Relaxed point defects in Ba3Ge4S (I4/mcm)

Each is one defect in a periodic cell, named by the atoms that it adds and removes. Nearby atoms may have rearranged, and its site needn't be the most stable one. Unless it was free, the lattice is the bulk crystal's, which may come from another functional.

One Ba vacancy (Ba23Ge32S8, charge -2), relaxed in r2SCAN:
63
Lattice="-8.7635 -8.7635 0 8.7635 -8.7635 0 0 0 12.6647" pbc="T T T"
S 4.32 -13.026 0.001
Ba -1.589 -11.47 0.004
Ba -5.921 -10.303 0.001
Ba 2.818 -10.324 0.002
Ba -1.616 -2.848 -0.001
Ge -0.927 -14.07 2.313
Ge 0.937 -12.208 2.322
Ge -3.482 -9.653 2.325
Ge 5.329 -9.665 2.319
Ge 3.452 -7.805 2.34
Ge -0.945 -5.315 2.309
Ge 0.932 -3.46 2.312
Ge -5.312 -7.846 2.355
Ba -0.115 -8.715 3.095
Ba -4.327 -4.489 3.097
Ba -4.38 -13.113 3.159
Ba -8.743 -8.774 3.161
Ge 0.943 -14.083 4.001
Ge -0.919 -12.227 4.025
Ge 3.456 -9.693 4.002
Ge 5.324 -7.818 4.021
Ge 0.941 -5.317 4.002
Ge -0.906 -3.454 4.025
Ge -5.342 -9.726 4.066
Ge -3.5 -7.877 4.087
Ba -1.585 -14.733 6.334
Ba 1.595 -11.553 6.327
Ba -2.81 -10.376 6.327
Ba 5.955 -10.371 6.323
S -0.008 -8.765 6.328
S 8.729 -8.766 6.332
Ba -5.993 -7.188 6.334
Ba 2.775 -7.19 6.33
Ba -1.594 -5.976 6.335
S -4.381 -4.387 6.332
S 4.381 -4.417 6.331
Ba 1.592 -2.791 6.334
Ge 0.922 -14.071 8.648
Ge -5.348 -9.726 8.601
Ge -3.506 -7.885 8.56
Ge 5.303 -7.841 8.607
Ge 0.924 -5.293 8.63
Ge -0.937 -12.208 8.662
Ge 3.434 -9.707 8.675
Ge -0.93 -3.442 8.65
Ba -4.38 -13.119 9.503
Ba -8.739 -8.763 9.502
Ba -0.112 -8.709 9.563
Ba -4.326 -4.498 9.568
Ge 0.957 -12.193 10.325
Ge -3.459 -9.682 10.303
Ge 5.342 -9.681 10.319
Ge -5.279 -7.861 10.327
Ge 3.474 -7.815 10.333
Ge 0.943 -3.443 10.328
Ge -0.908 -14.05 10.378
Ge -0.93 -5.31 10.356
Ba 1.673 -14.734 12.659
S 0.114 -8.825 12.662
Ba 5.991 -7.151 12.661
Ba 1.53 -6 12.659
S 4.371 -4.371 12.663
S 0.009 -0.011 12.663

One Ba vacancy (Ba23Ge32S8, charge -1, atomic moments summing to 0.5 μB), relaxed in r2SCAN:
63
Lattice="-8.7635 -8.7635 0 8.7635 -8.7635 0 0 0 12.6647" pbc="T T T"
Ba 1.67 -14.725 0
S 4.319 -13.037 0
Ba -1.578 -11.473 0.003
Ba -5.935 -10.315 0.01
Ba 2.819 -10.327 0
Ge -0.924 -14.067 2.306
Ge 0.942 -12.208 2.321
Ge 5.325 -9.665 2.315
Ge 3.455 -7.808 2.338
Ge -0.941 -5.313 2.305
Ge 0.936 -3.448 2.32
Ge -3.454 -9.69 2.408
Ge -5.352 -7.816 2.427
Ba -0.061 -8.715 3.092
Ba -4.325 -4.437 3.094
Ba 8.736 -8.778 3.172
Ba 4.381 -4.394 3.169
Ge 0.951 -14.093 3.991
Ge -0.914 -12.229 4.02
Ge -5.375 -9.743 4.048
Ge 3.455 -9.695 4.001
Ge 5.319 -7.827 4.028
Ge 0.942 -5.315 3.999
Ge -0.908 -3.456 4.024
Ge -3.471 -7.836 4.061
Ba -1.591 -14.739 6.333
Ba 1.598 -11.55 6.329
Ba -2.78 -10.403 6.311
Ba 5.958 -10.37 6.324
S -0.009 -8.768 6.328
S 8.735 -8.765 6.334
Ba -6.019 -7.161 6.344
Ba 2.778 -7.187 6.329
Ba -1.584 -5.968 6.332
S -4.382 -4.391 6.336
S 4.384 -4.412 6.329
Ba 1.584 -2.801 6.331
Ge -5.37 -9.763 8.617
Ge -3.462 -7.856 8.598
Ge 5.299 -7.845 8.604
Ge 0.926 -5.291 8.629
Ge 0.917 -14.067 8.654
Ge -0.946 -12.199 8.675
Ge 3.434 -9.707 8.675
Ge -0.929 -3.443 8.65
Ba 8.734 -8.767 9.492
Ba 4.38 -4.406 9.491
Ba -0.057 -8.703 9.565
Ba -4.32 -4.449 9.574
Ge -3.432 -9.723 10.231
Ge -5.345 -7.833 10.226
Ge 0.958 -12.192 10.329
Ge 5.338 -9.679 10.323
Ge 3.475 -7.817 10.337
Ge 0.958 -3.428 10.313
Ge -0.909 -14.049 10.384
Ge -0.92 -5.306 10.36
S -4.393 -13.123 12.663
S -8.746 -8.774 12.663
S 0.108 -8.828 12.662
Ba 5.985 -7.155 12.663
Ba 1.526 -6.002 12.659
Ba -1.62 -2.854 12.663

One Ge vacancy (Ba24Ge31S8, charge +2), relaxed in r2SCAN:
63
Lattice="-8.7635 -8.7635 0 8.7635 -8.7635 0 0 0 12.6647" pbc="T T T"
S 4.296 -13.137 0.058
S 0.007 -8.847 0.054
Ge -3.468 -9.655 2.284
Ge 5.307 -9.68 2.302
Ge -5.322 -7.797 2.326
Ge 3.44 -7.826 2.319
Ge -0.928 -5.31 2.317
Ge 0.909 -3.465 2.293
Ge -1.095 -14.257 2.427
Ba 4.281 -4.32 3.139
Ba -0.02 -8.629 3.197
Ba -4.232 -4.39 3.201
Ba 0.047 -0.094 3.157
Ge -0.752 -12.2 3.75
Ge 0.84 -14.035 3.929
Ge 5.405 -7.743 3.924
Ge -5.287 -9.665 4.019
Ge -3.425 -7.819 3.994
Ge 0.937 -5.301 4.015
Ge -0.914 -3.464 4.031
Ge 3.519 -9.622 4.068
S 0.01 -17.497 6.317
S -4.326 -13.127 6.3
S 4.372 -13.135 6.336
Ba 5.992 -10.357 6.341
Ba -2.771 -10.336 6.331
S 0.018 -8.767 6.341
Ba -5.952 -7.168 6.317
Ba 2.793 -7.147 6.345
Ba 1.609 -2.778 6.329
Ba 1.613 -11.531 6.392
Ba -1.586 -5.971 6.373
Ba -1.653 -14.808 6.503
Ge -5.314 -9.705 8.648
Ge -3.449 -7.843 8.638
Ge 0.928 -5.295 8.641
Ge 0.953 -14.076 8.7
Ge -0.952 -12.185 8.712
Ge 3.424 -9.719 8.668
Ge 5.291 -7.852 8.681
Ge -0.934 -3.441 8.662
Ba 0.001 -8.736 9.509
Ba -4.365 -4.393 9.505
Ba 4.334 -4.382 9.494
Ba 0.009 -0.042 9.496
Ge -0.955 -14.101 10.337
Ge -3.441 -9.7 10.326
Ge 5.309 -9.725 10.336
Ge -5.312 -7.837 10.321
Ge -0.927 -5.312 10.342
Ge 0.928 -3.453 10.348
Ge 0.939 -12.206 10.37
Ge 3.433 -7.857 10.354
Ba 1.613 -14.84 12.59
Ba -1.691 -11.541 12.616
Ba 2.82 -10.321 12.608
Ba 5.955 -7.193 12.632
Ba 1.584 -5.988 12.645
S 4.359 -4.388 12.648
Ba -5.986 -10.36 12.655
Ba -2.786 -7.165 12.652
Ba -1.604 -2.796 12.656
S -0.008 -0.018 12.652

One Ge vacancy (Ba24Ge31S8, charge -2), relaxed in r2SCAN:
63
Lattice="-8.7635 -8.7635 0 8.7635 -8.7635 0 0 0 12.6647" pbc="T T T"
S 4.349 -13.144 0.03
S 0.021 -8.833 0.04
Ba -2.791 -7.196 0.031
Ba 5.962 -7.192 0.047
Ba 1.602 -6.001 0.022
Ba -1.609 -2.786 0.042
Ba 1.527 -14.745 0.133
Ba 2.847 -10.324 0.143
Ba -1.588 -11.681 0.224
Ge -3.446 -9.697 2.318
Ge -5.343 -7.818 2.324
Ge -0.951 -5.338 2.342
Ge 0.92 -3.477 2.303
Ge 5.359 -9.63 2.444
Ge 3.521 -7.785 2.45
Ge -1.247 -14.356 2.536
Ba -4.366 -13.062 3.195
Ba 4.282 -13.143 3.189
Ba 0.027 -8.849 3.178
Ba -8.672 -8.723 3.173
Ge 0.966 -13.884 3.609
Ge -0.996 -12.162 3.766
Ge 5.649 -7.501 3.816
Ge 3.277 -9.866 3.856
Ge -5.289 -9.671 4.023
Ge -3.433 -7.809 3.971
Ge 0.931 -5.313 4.014
Ge -0.945 -3.439 3.995
Ba -1.474 -14.61 6.155
Ba 1.552 -11.582 6.201
Ba 5.92 -10.258 6.175
Ba 2.88 -7.233 6.202
Ba -2.752 -10.417 6.26
S -8.746 -8.77 6.337
S 0.001 -8.758 6.345
Ba -6.011 -7.13 6.271
Ba -1.594 -5.974 6.325
S -4.375 -4.374 6.346
Ba 1.582 -2.792 6.349
S 4.334 -4.379 6.367
Ge 3.46 -9.692 8.608
Ge -3.462 -7.85 8.647
Ge 0.913 -5.331 8.641
Ge 0.947 -14.052 8.709
Ge -0.913 -12.202 8.711
Ge -5.323 -9.698 8.684
Ge 5.318 -7.835 8.658
Ge -0.954 -3.462 8.655
Ba -0.033 -17.488 9.486
Ba 4.35 -13.123 9.505
Ba 0.03 -8.805 9.51
Ba 4.418 -4.424 9.496
Ge 5.296 -9.72 10.343
Ge 0.935 -3.458 10.331
Ge -0.92 -14.061 10.41
Ge 0.932 -12.21 10.445
Ge -3.424 -9.707 10.354
Ge 3.447 -7.88 10.363
Ge -5.293 -7.837 10.388
Ge -0.933 -5.315 10.365
Ba -5.965 -10.361 12.654
S 4.343 -4.385 12.658
S 0.011 -0.035 12.652

One Ge vacancy (Ba24Ge31S8, charge +1, atomic moments summing to 0.4 μB), relaxed in r2SCAN:
63
Lattice="-8.7635 -8.7635 0 8.7635 -8.7635 0 0 0 12.6647" pbc="T T T"
S 4.307 -13.132 0.047
S 0.011 -8.833 0.042
Ba -2.795 -7.174 0.005
Ba -1.601 -2.796 0.007
S -0.005 -0.02 -0.001
Ge -3.456 -9.685 2.305
Ge 5.29 -9.7 2.303
Ge -5.319 -7.824 2.325
Ge 3.428 -7.836 2.321
Ge -0.938 -5.322 2.328
Ge 0.913 -3.466 2.308
Ge -1.012 -14.156 2.404
Ba -4.427 -13.095 3.162
Ba -8.714 -8.809 3.168
Ba -0.021 -8.69 3.194
Ba -4.311 -4.406 3.201
Ge 0.97 -14.014 3.832
Ge -0.86 -12.169 3.787
Ge 5.375 -7.778 3.936
Ge -5.292 -9.678 4.023
Ge -3.432 -7.824 3.995
Ge 0.935 -5.314 4.014
Ge -0.927 -3.465 4.026
Ge 3.495 -9.645 4.063
S -4.371 -13.144 6.332
S 4.376 -13.139 6.346
Ba -2.773 -10.367 6.305
Ba 5.987 -10.354 6.337
S 0.01 -8.769 6.344
Ba -5.981 -7.164 6.301
Ba 2.798 -7.154 6.344
Ba 1.594 -2.788 6.335
S -0.002 -0.001 6.335
Ba -1.584 -14.738 6.351
Ba 1.595 -11.549 6.361
Ba -1.592 -5.976 6.359
Ge -3.464 -7.846 8.632
Ge 0.939 -14.077 8.691
Ge -0.951 -12.198 8.707
Ge -5.323 -9.702 8.656
Ge 3.439 -9.7 8.661
Ge 5.316 -7.83 8.655
Ge 0.917 -5.309 8.653
Ge -0.943 -3.447 8.671
Ba -0.009 -8.749 9.505
Ba -4.379 -4.4 9.508
Ba 4.361 -4.387 9.495
Ba 0.002 -0.012 9.496
Ge -3.444 -9.697 10.333
Ge 5.329 -9.701 10.325
Ge -5.31 -7.838 10.342
Ge 3.458 -7.831 10.342
Ge 0.931 -3.453 10.347
Ge -0.942 -14.093 10.358
Ge 0.937 -12.211 10.371
Ge -0.932 -5.309 10.361
Ba 1.602 -14.816 12.65
Ba -1.673 -11.545 12.646
Ba 2.829 -10.312 12.585
Ba -5.982 -10.359 12.663
Ba 5.968 -7.179 12.663
Ba 1.584 -5.98 12.655
S 4.361 -4.386 12.661

One Ge vacancy (Ba24Ge31S8, charge -1, atomic moments summing to 0.4 μB), relaxed in r2SCAN:
63
Lattice="-8.7635 -8.7635 0 8.7635 -8.7635 0 0 0 12.6647" pbc="T T T"
S 4.327 -13.144 0.043
S 0.012 -8.841 0.048
Ba -2.79 -7.187 0.018
Ba 5.955 -7.196 0.031
Ba 1.597 -6.003 0.013
Ba -1.612 -2.787 0.027
Ba 1.52 -14.757 0.117
Ba -1.621 -11.66 0.141
Ba 2.849 -10.311 0.115
Ge -3.463 -9.689 2.314
Ge -5.326 -7.825 2.329
Ge -0.948 -5.336 2.337
Ge 0.912 -3.477 2.292
Ge 5.354 -9.633 2.431
Ge 3.513 -7.794 2.434
Ge -1.258 -14.372 2.512
Ba -4.408 -13.081 3.175
Ba 4.346 -13.127 3.194
Ba -8.696 -8.764 3.164
Ba 0.043 -8.805 3.188
Ge 0.933 -13.88 3.687
Ge -0.895 -12.202 3.769
Ge 5.623 -7.518 3.82
Ge 3.282 -9.866 3.858
Ge -5.29 -9.669 4.039
Ge -3.427 -7.815 3.988
Ge 0.937 -5.314 4.008
Ge -0.933 -3.449 4.004
Ba -1.53 -14.665 6.223
Ba 1.592 -11.551 6.249
Ba 5.923 -10.262 6.184
Ba 2.881 -7.231 6.205
Ba -2.757 -10.384 6.295
S 0.007 -8.76 6.348
S -8.745 -8.749 6.326
Ba -5.991 -7.135 6.289
Ba -1.586 -5.972 6.341
S -4.374 -4.374 6.346
S 4.367 -4.37 6.345
Ba 1.586 -2.79 6.348
Ge 3.46 -9.693 8.617
Ge 0.92 -5.322 8.638
Ge 0.945 -14.051 8.704
Ge -0.92 -12.2 8.718
Ge -5.324 -9.694 8.677
Ge -3.458 -7.841 8.656
Ge 5.319 -7.835 8.657
Ge -0.949 -3.453 8.652
Ba 4.355 -13.126 9.511
Ba 0.029 -8.791 9.514
Ba 8.739 -8.742 9.488
Ba 4.393 -4.419 9.493
Ge 5.303 -9.717 10.339
Ge 0.933 -3.456 10.331
Ge -0.923 -14.075 10.396
Ge 0.934 -12.214 10.44
Ge -3.434 -9.704 10.354
Ge 3.45 -7.873 10.358
Ge -5.303 -7.833 10.377
Ge -0.931 -5.313 10.353
Ba -5.977 -10.362 12.646
S 4.341 -4.383 12.652
S 0.007 -0.031 12.652

One S vacancy (Ba24Ge32S7, charge +2), relaxed in r2SCAN:
63
Lattice="-8.7635 -8.7635 0 8.7635 -8.7635 0 0 0 12.6647" pbc="T T T"
Ba -1.548 -11.562 0.002
Ba -5.827 -10.477 0.005
Ba 2.8 -10.314 -0.001
Ba -1.713 -2.931 0.001
Ge 5.378 -9.612 2.246
Ge -0.866 -14.157 2.27
Ge 0.949 -12.237 2.308
Ge -3.473 -9.71 2.307
Ge -5.389 -7.888 2.276
Ge 3.458 -7.803 2.322
Ge -0.959 -5.302 2.32
Ge 0.857 -3.384 2.254
Ba 0.001 -8.766 3.148
Ba -4.379 -13.142 3.176
Ba 4.384 -13.138 3.178
Ba -0.002 -0.004 3.335
Ge 0.959 -5.264 3.948
Ge 0.958 -14.096 4.001
Ge -0.943 -12.281 3.966
Ge -5.316 -9.697 4.018
Ge 3.522 -9.702 3.968
Ge -3.488 -7.81 3.95
Ge 5.338 -7.807 3.997
Ge -0.939 -3.448 4.015
Ba -1.597 -14.714 6.335
S -4.38 -13.145 6.327
Ba 1.594 -11.565 6.316
Ba -2.801 -10.356 6.322
Ba 5.951 -10.364 6.325
S -8.762 -8.763 6.326
S 0.001 -8.763 6.327
Ba -5.949 -7.162 6.33
Ba 2.804 -7.17 6.332
Ba -1.59 -5.961 6.338
S -4.381 -4.382 6.327
Ba 1.599 -2.812 6.32
Ge 0.944 -14.073 8.639
Ge 5.316 -7.83 8.632
Ge -0.956 -12.261 8.708
Ge -5.335 -9.719 8.66
Ge 3.49 -9.717 8.705
Ge -3.518 -7.825 8.684
Ge 0.946 -5.247 8.689
Ge -0.957 -3.432 8.656
Ba 0.004 -17.521 9.317
Ba 0.001 -8.761 9.508
Ba -4.381 -4.387 9.477
Ba 4.382 -4.385 9.479
Ge 0.96 -12.223 10.338
Ge -3.455 -9.72 10.334
Ge 3.476 -7.816 10.349
Ge -0.944 -5.29 10.349
Ge -0.853 -14.142 10.398
Ge 5.394 -9.636 10.377
Ge -5.375 -7.911 10.406
Ge 0.87 -3.368 10.382
Ba 5.83 -7.047 12.649
Ba 1.716 -14.594 12.653
S -4.38 -13.144 12.659
S 0.001 -8.763 12.66
Ba -2.796 -7.211 12.655
Ba 1.552 -5.964 12.653
S -4.38 -4.381 12.659

One S vacancy (Ba24Ge32S7, charge +1, atomic moments summing to 0.2 μB), relaxed in r2SCAN:
63
Lattice="-8.7635 -8.7635 0 8.7635 -8.7635 0 0 0 12.6647" pbc="T T T"
Ba -1.569 -11.561 0.002
Ba -5.893 -10.422 0.009
Ba 2.8 -10.335 0.002
Ge -0.897 -14.125 2.288
Ge 0.936 -12.228 2.308
Ge -3.46 -9.7 2.313
Ge 5.354 -9.644 2.273
Ge -5.353 -7.861 2.296
Ge 3.456 -7.813 2.322
Ge -0.95 -5.311 2.323
Ge 0.886 -3.417 2.277
Ba -4.379 -13.143 3.165
Ba 4.383 -13.14 3.161
Ba 0.002 -8.765 3.158
Ba 0.003 -0.002 3.25
Ge 0.949 -14.089 3.999
Ge -0.939 -12.256 3.985
Ge -5.309 -9.689 4.02
Ge 3.497 -9.695 3.988
Ge -3.464 -7.815 3.976
Ge 5.334 -7.814 3.998
Ge 0.951 -5.289 3.97
Ge -0.932 -3.454 4.015
Ba -1.591 -14.726 6.334
S -4.381 -13.145 6.327
Ba 1.587 -11.559 6.318
Ba -2.797 -10.352 6.323
Ba 5.964 -10.356 6.322
S -8.762 -8.763 6.326
S 0.001 -8.763 6.327
Ba -5.962 -7.17 6.332
Ba 2.799 -7.174 6.331
Ba -1.584 -5.966 6.336
S -4.38 -4.381 6.327
Ba 1.594 -2.8 6.32
Ge 0.936 -14.07 8.639
Ge 5.31 -7.837 8.633
Ge -0.947 -12.235 8.683
Ge -5.33 -9.712 8.66
Ge 3.466 -9.711 8.678
Ge -3.493 -7.831 8.666
Ge 0.942 -5.269 8.668
Ge -0.947 -3.438 8.658
Ba 0 -17.524 9.403
Ba 0 -8.761 9.498
Ba -4.381 -4.386 9.494
Ba 4.382 -4.383 9.491
Ge 0.952 -12.214 10.334
Ge -3.451 -9.711 10.335
Ge 3.462 -7.826 10.342
Ge -0.932 -5.299 10.347
Ge -0.883 -14.108 10.376
Ge 5.356 -9.664 10.356
Ge -5.35 -7.881 10.382
Ge 0.9 -3.401 10.365
Ba 5.896 -7.104 12.645
Ba 1.66 -14.661 12.655
S -4.38 -13.145 12.66
S 0.001 -8.763 12.66
Ba -2.797 -7.19 12.654
Ba 1.572 -5.965 12.654
S -4.38 -4.381 12.66
Ba -1.658 -2.865 12.663

One interstitial Ba atom (Ba25Ge32S8, charge +2), loosely relaxed in r2SCAN:
65
Lattice="-8.7635 -8.7635 0 8.7635 -8.7635 0 0 0 12.6647" pbc="T T T"
Ba 1.646 -14.714 0.003
S 4.375 -13.102 0.008
Ba -1.589 -11.455 0.028
S 0.014 -8.728 0.011
Ba 6.01 -7.109 0.007
S -4.542 -12.938 0.108
S -8.584 -8.903 0.119
Ba -2.716 -7.074 0.118
Ge -0.402 -4.746 1.685
Ba 1.794 -2.545 1.958
Ge -0.872 -13.981 2.282
Ge 0.964 -12.157 2.311
Ge 5.335 -9.634 2.274
Ge 3.467 -7.765 2.287
Ge -3.592 -9.741 2.357
Ge -5.416 -7.894 2.371
Ba 4.334 -13.06 3.192
Ba 0.062 -8.783 3.184
Ba -0.137 -17.209 3.28
Ba -4.108 -13.25 3.275
Ge -1.49 -5.84 3.49
Ge 0.992 -5.214 3.797
Ge -0.854 -3.372 3.816
Ge 0.947 -13.995 4.026
Ge -0.888 -12.154 4.016
Ge 3.47 -9.645 3.964
Ge 5.308 -7.809 4.004
Ge -3.554 -7.889 4.108
Ge -5.403 -9.716 4.168
Ba -2.744 -10.32 6.318
Ba 6.002 -10.34 6.273
Ba -5.972 -7.076 6.347
Ba 2.766 -7.104 6.269
S 0.002 -17.464 6.376
Ba -1.546 -14.653 6.413
S -4.359 -13.102 6.368
S 4.371 -13.07 6.356
Ba 1.608 -11.501 6.351
S 0.035 -8.734 6.352
Ba 1.622 -2.718 6.414
Ba -1.578 -5.914 6.552
Ge 5.321 -7.774 8.521
Ge -3.379 -7.737 8.463
Ge -5.227 -9.572 8.633
Ge 3.48 -9.613 8.582
Ge 0.941 -14.018 8.704
Ge -0.931 -12.141 8.726
Ge 0.994 -5.239 8.668
Ge -0.904 -3.351 8.676
Ba -0.007 -17.406 9.476
Ba -4.303 -13.137 9.477
Ba 4.368 -13.031 9.479
Ba 0.094 -8.731 9.485
Ge 5.38 -9.609 10.223
Ge -3.2 -9.506 10.169
Ge -5.126 -7.567 10.189
Ge 3.544 -7.778 10.284
Ge -0.92 -5.268 10.301
Ge -0.907 -14.008 10.419
Ge 0.946 -12.167 10.397
Ge 0.94 -3.404 10.371
Ba -5.714 -10.074 11.945
Ba 1.709 -6.078 12.389
Ba -1.738 -2.647 12.407
Ba 2.81 -10.298 12.656

One interstitial Ge atom (Ba24Ge33S8, charge +2), loosely relaxed in r2SCAN:
65
Lattice="-8.7635 -8.7635 0 8.7635 -8.7635 0 0 0 12.6647" pbc="T T T"
Ge 0.802 -3.507 2.066
Ge -0.952 -14.06 2.3
Ge 0.894 -12.218 2.288
Ge 5.248 -9.667 2.256
Ge 3.404 -7.824 2.292
Ge -3.489 -9.729 2.418
Ge -5.411 -7.846 2.447
Ge -1.129 -5.437 2.366
Ge -6.029 -10.376 2.814
Ba 4.332 -12.999 3.133
Ba 0.093 -8.8 3.149
Ba 8.526 -8.686 3.12
Ba 4.456 -4.551 3.125
Ge -3.203 -7.556 3.763
Ge 0.934 -5.265 3.879
Ge -0.922 -3.433 3.918
Ge 0.938 -14.092 3.973
Ge -0.943 -12.221 4.012
Ge 3.428 -9.678 3.997
Ge 5.264 -7.846 3.992
Ge -4.91 -9.306 4.607
S 0.006 -17.5 6.283
Ba -1.607 -14.723 6.346
S -4.383 -13.103 6.289
S 4.377 -13.118 6.293
Ba 1.577 -11.532 6.318
Ba 5.965 -10.34 6.315
S -0.005 -8.738 6.292
Ba 2.764 -7.134 6.298
Ba -1.589 -5.945 6.286
Ba 1.593 -2.754 6.339
Ba -2.643 -10.427 6.565
Ba -6.064 -7.005 6.551
Ge 3.418 -9.675 8.601
Ge -3.43 -7.783 8.639
Ge 5.274 -7.826 8.607
Ge 0.889 -5.306 8.555
Ge -0.978 -3.445 8.583
Ge 0.891 -14.038 8.686
Ge -0.954 -12.19 8.737
Ge -5.333 -9.685 8.679
Ba 4.367 -13.082 9.489
Ba 8.687 -8.757 9.46
Ba 0.034 -8.741 9.48
Ba 4.35 -4.431 9.465
Ge -0.976 -5.332 10.242
Ge -3.404 -9.664 10.291
Ge 5.281 -9.692 10.288
Ge -5.302 -7.771 10.304
Ge 3.428 -7.84 10.317
Ge 0.882 -3.476 10.252
Ge -0.943 -14.068 10.388
Ge 0.924 -12.209 10.388
Ba -6.07 -10.421 12.269
Ba 1.564 -14.75 12.641
Ba -1.628 -11.555 12.625
Ba 2.759 -10.355 12.627
S 8.728 -8.762 12.62
Ba 5.934 -7.167 12.59
Ba -2.774 -7.116 12.561
Ba 1.551 -5.989 12.61
S 4.349 -4.378 12.627
Ba -1.654 -2.788 12.578
S 4.339 -13.16 12.657
S -0.047 -8.77 12.662

One interstitial Ge atom (Ba24Ge33S8, charge +4), loosely relaxed in r2SCAN:
65
Lattice="-8.7635 -8.7635 0 8.7635 -8.7635 0 0 0 12.6647" pbc="T T T"
S -0.043 -8.771 0.003
S -4.405 -4.408 0.006
Ge 0.972 -3.383 2.196
Ge -0.952 -14.077 2.306
Ge 0.891 -12.246 2.284
Ge 5.235 -9.657 2.265
Ge 3.382 -7.802 2.323
Ge -3.497 -9.75 2.417
Ge -5.45 -7.748 2.543
Ge -1.19 -5.571 2.494
Ge -5.987 -10.222 2.872
Ba 4.26 -12.973 3.138
Ba 8.504 -8.644 3.132
Ba 4.502 -4.538 3.134
Ba 0.108 -8.895 3.151
Ge -3.189 -7.568 3.705
Ge 0.967 -5.367 3.738
Ge -1.041 -3.405 3.701
Ge 0.956 -14.122 3.962
Ge -0.938 -12.243 4.02
Ge 3.429 -9.671 4.016
Ge 5.26 -7.844 4.005
Ge -4.816 -9.262 4.696
S -4.398 -13.11 6.29
Ba 1.583 -11.55 6.338
Ba 5.957 -10.351 6.329
S -0.016 -8.744 6.295
Ba 2.77 -7.157 6.31
S -4.37 -4.386 6.29
Ba 1.62 -2.743 6.324
S 0.01 -0.011 6.283
Ba -1.606 -14.748 6.357
Ba -1.611 -5.988 6.35
Ba -2.613 -10.475 6.611
Ba -6.086 -7.009 6.578
Ge 3.419 -9.691 8.604
Ge 5.278 -7.844 8.604
Ge 0.93 -5.366 8.637
Ge -1.02 -3.428 8.635
Ge 0.888 -14.053 8.7
Ge -5.341 -9.714 8.689
Ge -3.429 -7.801 8.674
Ge -0.955 -12.218 8.767
Ba 4.317 -13.092 9.5
Ba 0.054 -8.806 9.494
Ba 8.686 -8.73 9.468
Ba 4.396 -4.458 9.474
Ge -1.022 -5.373 10.2
Ge 0.899 -3.455 10.211
Ge -3.406 -9.69 10.301
Ge 5.305 -9.723 10.27
Ge 3.447 -7.864 10.321
Ge -5.321 -7.792 10.306
Ge -0.938 -14.101 10.403
Ge 0.929 -12.236 10.407
Ba -6.056 -10.434 12.276
Ba -2.779 -7.137 12.537
Ba 1.567 -14.767 12.643
Ba -1.62 -11.571 12.618
Ba 2.758 -10.368 12.623
Ba 5.943 -7.176 12.596
Ba 1.599 -6.026 12.58
S 4.347 -4.384 12.64
Ba -1.673 -2.756 12.59
S -0.021 -0.027 12.641

One interstitial Ge atom (Ba24Ge33S8, charge -2), loosely relaxed in r2SCAN:
65
Lattice="-8.7635 -8.7635 0 8.7635 -8.7635 0 0 0 12.6647" pbc="T T T"
Ba 1.611 -14.779 0.004
Ba -1.641 -11.537 0.006
Ba 2.791 -10.361 -0.001
Ba -2.807 -7.19 0.065
Ba 1.531 -5.984 0.075
Ba -1.592 -2.857 0.08
Ge -0.936 -14.082 2.342
Ge 0.911 -12.224 2.295
Ge 5.318 -9.731 2.306
Ge 3.45 -7.835 2.305
Ge 0.86 -3.558 2.269
Ge -3.476 -9.65 2.458
Ge -5.233 -7.777 2.456
Ge -1.29 -5.641 2.492
Ge -6.219 -10.667 2.676
Ba -4.331 -13.169 3.093
Ba -8.7 -8.735 3.111
Ba 4.309 -13.119 3.186
Ba 0.029 -8.808 3.177
Ge -2.952 -7.316 3.627
Ge 0.812 -5.474 3.9
Ge -1.029 -3.543 3.911
Ge 0.956 -14.072 4.006
Ge -0.908 -12.212 4.027
Ge 3.479 -9.679 4.014
Ge 5.349 -7.823 3.953
Ge -5.075 -9.368 4.396
Ba 1.633 -2.752 6.075
S 0.033 -17.484 6.298
Ba -1.577 -14.732 6.3
S -4.35 -13.13 6.279
Ba 6.027 -10.357 6.274
Ba -2.686 -10.318 6.337
Ba 2.778 -7.137 6.257
Ba -1.576 -5.952 6.298
S 4.375 -13.058 6.37
Ba 1.599 -11.531 6.365
S 0.064 -8.773 6.364
Ba -5.932 -7.04 6.396
Ge -3.426 -7.82 8.545
Ge -5.292 -9.681 8.591
Ge 3.456 -9.689 8.633
Ge 5.302 -7.833 8.633
Ge 0.942 -5.262 8.581
Ge -0.898 -3.426 8.605
Ge 0.92 -14.056 8.654
Ge -0.954 -12.202 8.673
Ba 4.351 -4.381 9.442
Ba 0.025 -8.727 9.501
Ba -4.342 -4.348 9.506
Ba 0.007 -0.036 9.451
Ge 0.933 -12.196 10.344
Ge -3.392 -9.65 10.258
Ge 5.322 -9.702 10.328
Ge -5.26 -7.792 10.265
Ge 3.452 -7.848 10.349
Ge -0.944 -5.327 10.278
Ge -0.921 -14.063 10.368
Ge 0.9 -3.489 10.356
Ba -5.99 -10.377 12.369
S 8.723 -8.749 12.582
Ba 5.97 -7.193 12.636
S 4.4 -4.446 12.562
S 4.35 -13.146 12.653
S 0 -8.794 12.661
